Relaxed point defects in ZnBeSi2N4 (I-4)

Each is one defect in a periodic cell, named by the atoms that it adds and removes. Nearby atoms may have rearranged, and its site needn't be the most stable one. Unless it was free, the lattice is the bulk crystal's, which may come from another functional.

One interstitial Co atom (Be12CoN48Si24Zn12, charge +3, atomic moments summing to 3.6 μB), loosely relaxed in r2SCAN:
97
Lattice="-6.3597 -6.3597 -4.1283 6.3597 -6.3597 -4.1283 4.2398 -4.2398 8.2566" pbc="T T T"
N 1.158 -11.565 -7.191
Be -0.039 -10.596 -6.216
N -3.26 -9.44 -5.273
N 1.1 -13.656 -5.239
N 0.944 -9.444 -5.245
Si -0.018 -8.494 -4.155
Si 4.16 -8.505 -4.193
Zn 2.085 -10.604 -4.131
N 5.043 -7.412 -3.135
N 3.254 -5.206 -3.052
N 3.319 -13.682 -3.021
N 0.906 -11.759 -3.039
N -0.946 -9.478 -3.049
N 3.298 -9.477 -3.039
N -3.381 -7.524 -3.015
N 0.904 -7.52 -3.045
N -0.955 -5.231 -3.033
Be 2.075 -12.726 -2.058
Si 4.153 -10.68 -2.102
Si -0.023 -10.617 -2.078
Be -1.961 -8.477 -2.098
Be 2.083 -8.5 -2.088
Co 6.148 -8.489 -2.083
Si -0.008 -6.369 -2.093
Si 4.154 -6.318 -2.077
Si -4.219 -6.217 -2.102
Be -2.118 -4.234 -2.088
Be 2.079 -4.249 -2.106
Be -4.194 -8.505 -1.932
N 3.064 -15.77 -1.135
N 3.042 -11.571 -1.119
N 5.283 -9.802 -1.058
N 1.115 -9.69 -1.128
N -1.153 -7.301 -1.129
N 3.07 -7.311 -1.135
N 5.379 -5.486 -1.135
N -3.085 -5.402 -1.115
N 1.122 -5.441 -1.114
N -1.15 -3.043 -1.111
Si 2.124 -2.132 -0.132
Zn 4.199 -12.753 -0.024
Si 6.324 -10.692 0.035
Si 2.079 -10.624 -0.021
Zn -0.011 -8.501 -0.017
Zn 4.173 -8.487 0.007
Si -2.124 -6.369 -0.026
Si 2.086 -6.402 -0.03
Si 6.347 -6.374 0.004
Zn -0.04 -4.27 -0.043
Zn 4.236 -4.267 -0.025
Zn 8.46 -8.516 0.292
N 3.022 -13.886 1.079
N 1.156 -11.599 1.083
N 5.375 -11.635 1.103
N 3.016 -9.651 1.081
N 7.218 -9.679 1.116
N -1.225 -9.622 1.077
N 1.165 -7.361 1.085
N 5.421 -7.384 1.061
N -1.203 -5.395 1.082
N 3.055 -5.447 1.067
N 1.289 -3.143 1.097
Si 6.313 -12.762 2.047
Si 2.108 -12.735 2.021
Be -0.013 -10.603 2.024
Si 2.094 -8.502 2.045
Be -0.036 -6.407 2.039
Be 4.225 -6.402 2.046
Be 4.201 -10.627 2.053
Be 8.44 -10.644 2.066
Si -2.124 -8.485 2.062
Si 6.303 -8.514 2.073
Si 2.117 -4.418 2.051
N 3.224 -11.816 3.012
N 7.443 -11.814 2.988
N 0.954 -9.436 3.011
N 5.17 -9.436 3.013
N -0.993 -7.558 3.003
N 3.235 -7.57 2.998
N 7.455 -7.57 2.996
N 0.936 -5.214 3.012
N 5.16 -5.159 2.995
N 3.158 -3.29 2.993
Zn -2.136 -10.575 4.069
Zn 2.131 -10.598 4.092
Zn 6.322 -10.617 4.107
Si -0.012 -8.473 4.092
Si 4.207 -8.495 4.11
Si 8.44 -8.484 4.103
Zn 2.103 -6.406 4.126
Zn 6.315 -6.366 4.101
Si 4.209 -4.241 4.122
N 0.907 -7.523 5.218
N 5.132 -7.508 5.208
N 3.268 -5.221 5.204
Si 4.206 -6.366 6.151
N 5.345 -5.44 7.124

One interstitial Co atom (Be12CoN48Si24Zn12, charge +1, atomic moments summing to 1.9 μB), loosely relaxed in r2SCAN:
97
Lattice="-6.3597 -6.3597 -4.1283 6.3597 -6.3597 -4.1283 4.2398 -4.2398 8.2566" pbc="T T T"
N 1.162 -11.557 -7.174
Be -0.048 -10.603 -6.207
N -3.251 -9.427 -5.282
N 1.163 -13.598 -5.166
N 0.932 -9.439 -5.237
Si 4.164 -8.48 -4.163
Zn 2.078 -10.602 -4.116
Si -0.029 -8.489 -4.145
N 4.981 -7.361 -3.172
N 3.323 -13.673 -3.005
N 0.882 -11.748 -3.031
N -0.966 -9.467 -3.039
N 3.282 -9.477 -3.034
N -3.397 -7.524 -2.994
N 0.894 -7.512 -3.04
N -0.96 -5.23 -3.029
N 3.232 -5.18 -3.037
Be 2.065 -12.716 -2.055
Si 4.171 -10.65 -2.067
Si -0.038 -10.609 -2.074
Be -2.032 -8.48 -2.081
Be 2.092 -8.495 -2.083
Co 6.21 -8.484 -2.145
Si -0.017 -6.365 -2.079
Si 4.162 -6.329 -2.095
Si -4.221 -6.212 -2.065
Be -2.118 -4.217 -2.069
Be 2.076 -4.243 -2.1
N 3.065 -15.763 -1.127
N 3.021 -11.57 -1.122
N 1.101 -9.681 -1.12
N -1.168 -7.297 -1.122
N 3.059 -7.301 -1.133
N 5.371 -5.473 -1.133
N -3.069 -5.375 -1.106
N 1.108 -5.438 -1.103
N -1.162 -3.033 -1.109
N 5.232 -9.825 -1.012
Si 2.123 -2.143 -0.115
Zn 4.198 -12.73 -0.024
Si 6.302 -10.659 0
Si 2.079 -10.612 -0.018
Zn -0.023 -8.491 -0.011
Zn 4.194 -8.495 -0.022
Si -2.127 -6.355 -0.01
Si 2.088 -6.401 -0.026
Si 6.353 -6.391 -0.017
Zn 4.227 -4.27 -0.026
Zn -0.04 -4.234 -0.005
Zn 8.454 -8.503 0.29
N 1.357 -3.209 1.033
N 3.021 -13.876 1.077
N 1.151 -11.592 1.081
N 5.38 -11.63 1.108
N 7.217 -9.679 1.123
N -1.232 -9.616 1.086
N 3.001 -9.641 1.093
N 1.158 -7.357 1.092
N 5.414 -7.372 1.074
N 3.07 -5.466 1.077
N -1.209 -5.389 1.093
Si 2.105 -12.727 2.019
Be -0.023 -10.604 2.035
Be 4.202 -10.618 2.046
Si 2.089 -8.5 2.048
Be 4.226 -6.409 2.04
Si 2.121 -4.409 2.039
Si 6.305 -12.754 2.051
Be 8.424 -10.638 2.074
Si -2.132 -8.477 2.075
Si 6.298 -8.511 2.064
Be -0.036 -6.383 2.05
Be 2 -2.127 2.206
N 3.217 -11.808 3.017
N 7.428 -11.818 2.988
N 0.947 -9.429 3.021
N 5.166 -9.429 3.018
N -0.993 -7.553 3.015
N 3.227 -7.572 3.011
N 7.447 -7.57 3.002
N 0.948 -5.215 3.014
N 5.153 -5.152 3.009
N 3.153 -3.281 2.999
Zn 2.108 -10.603 4.111
Zn 6.328 -10.612 4.113
Zn 10.582 -10.6 4.112
Si -0.019 -8.471 4.107
Si 4.201 -8.493 4.116
Si 8.436 -8.485 4.109
Zn 2.094 -6.393 4.131
Zn 6.309 -6.364 4.104
Si 4.191 -4.228 4.125
N 0.904 -7.518 5.225
N 5.12 -7.501 5.214
N 3.266 -5.214 5.214
Si 4.199 -6.358 6.168
N 5.354 -5.438 7.122

One interstitial Co atom (Be12CoN48Si24Zn12, charge -1), loosely relaxed in r2SCAN:
97
Lattice="-6.3597 -6.3597 -4.1283 6.3597 -6.3597 -4.1283 4.2398 -4.2398 8.2566" pbc="T T T"
N 1.202 -11.61 -7.182
Be -0.023 -10.658 -6.21
N 0.849 -9.521 -5.34
N 0.984 -13.641 -5.232
N -3.262 -9.408 -5.232
Zn 2.1 -10.722 -4.145
Si -0.021 -8.493 -4.147
Co 2.121 -8.482 -4.08
Si 4.259 -8.47 -4.145
Zn -2.114 -6.356 -4.127
N 3.312 -13.692 -3.019
N 0.907 -11.769 -3.009
N -0.952 -9.461 -3.021
N 3.403 -9.537 -2.975
N -3.307 -7.507 -3.032
N 5.188 -7.506 -3.018
N 0.835 -7.432 -2.971
N -0.953 -5.185 -3.02
N 3.319 -5.204 -3.013
Si 0.004 -10.586 -2.078
Be -2.112 -8.476 -2.068
Be 6.357 -8.482 -2.062
Si -4.234 -6.369 -2.076
Si 4.22 -6.387 -2.078
Be -2.132 -4.216 -2.064
Be 2.119 -4.235 -2.056
Be 2.116 -12.728 -2.049
Si 4.258 -10.637 -2.041
Be 2.104 -8.476 -1.979
Si -0.02 -6.318 -2.049
N 3.117 -15.74 -1.106
N 3.1 -11.557 -1.08
N -1.136 -11.519 -1.113
N 1.135 -9.683 -1.085
N 5.397 -9.683 -1.093
N -1.148 -7.278 -1.092
N 3.088 -7.285 -1.084
N -3.084 -5.451 -1.119
N 5.355 -5.463 -1.109
N 1.137 -5.403 -1.084
N -1.122 -3.048 -1.115
Zn 4.251 -12.732 0.025
Si -2.107 -10.591 -0.009
Si 2.12 -10.612 0.004
Si 6.371 -10.598 0.008
Zn -4.232 -8.466 -0.006
Zn -0.001 -8.469 -0.007
Zn 4.236 -8.495 -0.011
Si -2.114 -6.359 0.009
Si 6.345 -6.367 -0.006
Si 2.113 -6.346 0.005
Zn -0.011 -4.228 0.019
Zn 4.241 -4.248 -0.01
Si 2.122 -2.121 -0.003
N 3.027 -13.86 1.09
N 1.184 -11.585 1.102
N 5.437 -11.572 1.097
N -1.187 -9.61 1.102
N 3.044 -9.624 1.1
N 7.288 -9.587 1.085
N 1.195 -7.338 1.104
N 5.415 -7.339 1.093
N -1.165 -5.411 1.121
N 3.045 -5.373 1.108
N 1.197 -3.093 1.11
Be 8.501 -10.546 2.047
Si 6.348 -8.469 2.048
Si 2.116 -12.724 2.059
Si 6.36 -12.721 2.069
Be 0.005 -10.599 2.061
Be 4.245 -10.614 2.063
Si -2.108 -8.466 2.064
Si 2.122 -8.481 2.059
Be 0.014 -6.366 2.07
Be 4.235 -6.352 2.059
Si 2.125 -4.233 2.069
N 7.63 -11.68 2.916
N 3.244 -11.785 3.012
N 0.984 -9.408 3.017
N 5.194 -9.382 3.001
N -0.968 -7.551 3.029
N 7.488 -7.559 3.021
N 3.252 -7.542 3.018
N 0.993 -5.162 3.032
N 3.264 -3.304 3.026
Zn 6.365 -10.482 4.1
Si 0.006 -8.485 4.127
Si 4.224 -8.469 4.125
Si 8.476 -8.477 4.123
Zn 2.122 -6.354 4.141
Zn 6.354 -6.356 4.118
N 0.929 -7.504 5.22
N 5.171 -7.501 5.22
N 3.342 -5.214 5.212
Si 4.246 -6.358 6.182
N 5.385 -5.435 7.147
Zn 4.23 -4.247 8.243

One interstitial Co atom (Be12CoN48Si24Zn12, atomic moments summing to 1.2 μB), loosely relaxed in r2SCAN:
97
Lattice="-6.3597 -6.3597 -4.1283 6.3597 -6.3597 -4.1283 4.2398 -4.2398 8.2566" pbc="T T T"
N 1.163 -11.554 -7.169
Be -0.043 -10.598 -6.202
N -3.245 -9.419 -5.288
N 1.156 -13.576 -5.151
N 0.933 -9.437 -5.233
Zn 2.073 -10.605 -4.111
Si -0.028 -8.486 -4.141
Si 4.242 -8.525 -4.106
Zn 2.11 -6.39 -4.145
N 4.987 -7.322 -3.161
N 3.313 -13.684 -3.011
N 0.877 -11.747 -3.024
N -0.97 -9.46 -3.034
N 3.24 -9.473 -3.024
N -3.409 -7.521 -2.992
N 0.888 -7.503 -3.036
N -0.959 -5.236 -3.039
N 3.23 -5.172 -3.031
Co 6.133 -8.608 -2.293
Be 2.078 -12.705 -2.056
Si -0.037 -10.604 -2.072
Si 4.218 -10.607 -2.092
Be -2.068 -8.478 -2.08
Be 2.086 -8.493 -2.087
Si -0.021 -6.357 -2.069
Si 4.165 -6.32 -2.085
Si -4.226 -6.215 -2.054
Be -2.117 -4.218 -2.083
Be 2.07 -4.24 -2.093
N -1.175 -3.045 -1.179
N 3.07 -15.764 -1.119
N 3.039 -11.555 -1.137
N -1.204 -11.508 -1.117
N 1.098 -9.677 -1.113
N -1.176 -7.299 -1.123
N 3.055 -7.292 -1.127
N 5.368 -5.457 -1.122
N -3.065 -5.371 -1.108
N 1.092 -5.423 -1.088
N 5.236 -9.823 -0.976
Si 2.118 -2.145 -0.116
Zn 4.207 -12.71 -0.03
Si 6.312 -10.655 0.009
Si 2.093 -10.611 -0.029
Zn -0.026 -8.485 -0.011
Zn 4.205 -8.482 -0.025
Si -2.131 -6.357 -0.006
Si 2.08 -6.388 -0.023
Si 6.349 -6.389 -0.018
Zn 4.221 -4.261 -0.019
Zn -0.096 -4.176 0.041
Zn 8.445 -8.509 0.262
N 1.389 -3.237 1.007
N 3.03 -13.872 1.073
N 1.16 -11.589 1.076
N 5.398 -11.634 1.124
N 7.231 -9.684 1.139
N -1.233 -9.614 1.085
N 3.005 -9.638 1.092
N 1.16 -7.357 1.094
N 5.421 -7.372 1.083
N 3.078 -5.472 1.084
N -1.209 -5.422 1.101
Si 2.112 -12.725 2.014
Be -0.025 -10.607 2.03
Be 4.214 -10.62 2.045
Si 2.091 -8.502 2.047
Be 4.23 -6.411 2.041
Si 2.127 -4.404 2.042
Si 6.328 -12.756 2.071
Be 8.43 -10.653 2.093
Si -2.139 -8.477 2.074
Si 6.308 -8.514 2.068
Be -0.04 -6.382 2.052
Be 1.866 -2.115 2.186
N 3.22 -11.806 3.017
N 7.463 -11.847 3.018
N 0.944 -9.43 3.02
N 5.176 -9.436 3.021
N -0.998 -7.556 3.015
N 3.23 -7.577 3.012
N 7.455 -7.567 3.002
N 0.952 -5.216 3.016
N 3.155 -3.28 3
Zn 2.1 -10.609 4.113
Si -0.024 -8.471 4.108
Si 4.207 -8.5 4.114
Si 8.439 -8.485 4.114
Zn 2.095 -6.395 4.132
Zn 6.318 -6.36 4.099
Si 4.188 -4.223 4.123
N 0.901 -7.521 5.22
N 5.13 -7.503 5.2
N 3.268 -5.211 5.207
Si 4.198 -6.366 6.149
N 5.356 -5.443 7.105
Zn 4.237 -4.251 8.246

One interstitial Co atom (Be12CoN48Si24Zn12, charge +2, atomic moments summing to 2.8 μB), loosely relaxed in r2SCAN:
97
Lattice="-6.3597 -6.3597 -4.1283 6.3597 -6.3597 -4.1283 4.2398 -4.2398 8.2566" pbc="T T T"
N 1.162 -11.566 -7.185
Be -0.041 -10.606 -6.216
N -3.25 -9.438 -5.281
N 1.139 -13.639 -5.206
N 0.941 -9.446 -5.246
Si -0.019 -8.495 -4.155
Si 4.163 -8.492 -4.18
Zn 2.086 -10.605 -4.127
N 5.021 -7.404 -3.153
N 3.326 -13.68 -3.017
N 0.899 -11.757 -3.04
N -0.951 -9.477 -3.049
N 3.292 -9.481 -3.04
N -3.378 -7.52 -3.011
N 0.9 -7.518 -3.045
N -0.953 -5.231 -3.034
N 3.248 -5.2 -3.05
Be 2.072 -12.725 -2.059
Si 4.159 -10.668 -2.081
Si -0.026 -10.618 -2.079
Be -1.977 -8.478 -2.095
Be 2.091 -8.501 -2.089
Co 6.184 -8.51 -2.09
Si -0.008 -6.367 -2.089
Si 4.163 -6.336 -2.097
Si -4.217 -6.216 -2.085
Be 2.082 -4.251 -2.107
Be -2.114 -4.227 -2.082
N 3.065 -15.769 -1.136
N 3.028 -11.577 -1.122
N 1.11 -9.688 -1.126
N -1.155 -7.3 -1.127
N 3.066 -7.31 -1.138
N 5.381 -5.491 -1.142
N -3.074 -5.391 -1.114
N 1.117 -5.439 -1.11
N -1.153 -3.04 -1.11
N 5.238 -9.812 -1.028
Si 2.134 -2.137 -0.13
Zn 4.197 -12.748 -0.029
Si 6.302 -10.679 0.012
Si 2.079 -10.621 -0.02
Zn -0.013 -8.498 -0.015
Zn 4.176 -8.497 -0.004
Si -2.121 -6.362 -0.019
Si 2.091 -6.404 -0.033
Si 6.356 -6.385 -0.01
Zn 4.241 -4.277 -0.034
Zn -0.034 -4.25 -0.023
Zn 8.462 -8.512 0.29
N 3.023 -13.888 1.074
N 1.153 -11.6 1.08
N 5.376 -11.639 1.101
N 7.215 -9.682 1.109
N -1.226 -9.621 1.078
N 3.004 -9.649 1.089
N 1.164 -7.359 1.086
N 5.42 -7.38 1.062
N 3.066 -5.457 1.066
N -1.204 -5.39 1.086
N 1.334 -3.164 1.066
Si 6.312 -12.762 2.044
Si 2.11 -12.736 2.015
Be -0.016 -10.607 2.028
Be 4.2 -10.625 2.046
Si 2.092 -8.503 2.045
Be -0.034 -6.395 2.041
Be 4.229 -6.408 2.039
Si 2.123 -4.417 2.039
Be 8.433 -10.643 2.064
Si -2.125 -8.484 2.066
Si 6.3 -8.516 2.063
Be 2.134 -2.136 2.194
N 3.223 -11.817 3.011
N 7.436 -11.818 2.983
N 0.952 -9.435 3.014
N 5.169 -9.436 3.011
N -0.99 -7.557 3.006
N 3.233 -7.571 3.002
N 7.451 -7.575 2.993
N 0.943 -5.209 3.009
N 5.159 -5.158 2.997
N 3.162 -3.289 2.991
Zn 2.127 -10.599 4.095
Zn 6.325 -10.618 4.105
Si -0.014 -8.475 4.097
Si 4.207 -8.495 4.11
Si 8.438 -8.488 4.101
Zn 2.099 -6.398 4.123
Zn 6.314 -6.369 4.098
Si 4.205 -4.239 4.121
N 0.909 -7.524 5.218
N 5.128 -7.507 5.209
N 3.27 -5.22 5.206
Si 4.206 -6.364 6.158
N 5.352 -5.44 7.124
Zn 4.217 -4.23 8.217

One interstitial Co atom (Be12CoN48Si24Zn12, charge +4, atomic moments summing to 2.8 μB), loosely relaxed in r2SCAN:
97
Lattice="-6.3597 -6.3597 -4.1283 6.3597 -6.3597 -4.1283 4.2398 -4.2398 8.2566" pbc="T T T"
N 1.155 -11.565 -7.192
Be -0.041 -10.592 -6.214
N 1.094 -13.658 -5.256
N -3.264 -9.437 -5.271
N 0.942 -9.435 -5.251
Si -4.231 -8.48 -4.263
Si -0.017 -8.49 -4.152
Si 4.149 -8.514 -4.204
Zn 2.072 -10.609 -4.14
N -0.943 -9.48 -3.051
N 5.03 -7.434 -3.103
N 3.317 -13.686 -3.019
N 0.907 -11.765 -3.042
N 3.288 -9.475 -3.046
N -3.377 -7.523 -3.018
N 0.905 -7.518 -3.043
N -0.952 -5.226 -3.031
N 3.252 -5.213 -3.045
Be 2.074 -12.73 -2.061
Si 4.146 -10.681 -2.115
Si -0.023 -10.619 -2.079
Be -1.947 -8.48 -2.098
Be 2.073 -8.499 -2.086
Co 6.197 -8.495 -2.118
Si -0.007 -6.369 -2.092
Si 4.143 -6.314 -2.056
Si -4.215 -6.215 -2.107
Be -2.117 -4.235 -2.09
Be 2.075 -4.247 -2.101
Be -4.167 -8.506 -1.928
N 3.046 -11.569 -1.121
N 5.288 -9.772 -1.092
N 1.112 -9.689 -1.13
N -1.152 -7.303 -1.13
N 3.063 -7.318 -1.123
N 5.376 -5.482 -1.132
N -3.087 -5.403 -1.114
N 1.124 -5.439 -1.113
N -1.148 -3.043 -1.109
Zn 4.195 -12.754 -0.025
Si 6.328 -10.683 0.029
Si 2.076 -10.623 -0.029
Zn -0.012 -8.503 -0.016
Zn 4.174 -8.491 0.008
Si -2.125 -6.374 -0.029
Si 2.081 -6.402 -0.021
Si 6.342 -6.375 0.002
Zn -0.042 -4.277 -0.048
Zn 4.234 -4.261 -0.019
Zn 8.463 -8.52 0.289
N 3.021 -13.885 1.081
N 1.156 -11.593 1.087
N 5.37 -11.624 1.09
N 3.013 -9.654 1.081
N 7.221 -9.677 1.112
N -1.224 -9.625 1.081
N 1.159 -7.36 1.089
N 5.422 -7.388 1.058
N -1.207 -5.395 1.079
N 3.055 -5.445 1.069
N 1.282 -3.141 1.113
Si 6.311 -12.755 2.039
Si 2.11 -12.731 2.024
Be -0.012 -10.596 2.025
Si 2.092 -8.495 2.048
Be -0.042 -6.407 2.037
Be 4.229 -6.403 2.048
Be 4.201 -10.624 2.053
Be 8.44 -10.65 2.062
Si -2.121 -8.488 2.062
Si 6.303 -8.518 2.072
Si 2.124 -4.424 2.06
N 3.228 -11.812 3.012
N 7.443 -11.809 2.984
N 0.956 -9.434 3.012
N 5.172 -9.437 3.013
N 9.419 -9.421 3.003
N -0.995 -7.557 3.003
N 3.237 -7.567 2.998
N 7.458 -7.577 2.995
N 0.932 -5.214 3.013
N 5.164 -5.163 2.996
N 3.162 -3.293 2.995
Zn 2.136 -10.593 4.092
Zn 6.32 -10.618 4.108
Si -0.012 -8.471 4.09
Si 4.21 -8.494 4.109
Si 8.435 -8.486 4.116
Zn 2.106 -6.41 4.129
Zn 6.321 -6.365 4.102
Si 4.215 -4.244 4.123
N 0.905 -7.521 5.218
N 5.135 -7.508 5.21
N 3.27 -5.222 5.204
Si 4.207 -6.364 6.152
N 5.338 -5.435 7.131
Zn 4.218 -4.225 8.217
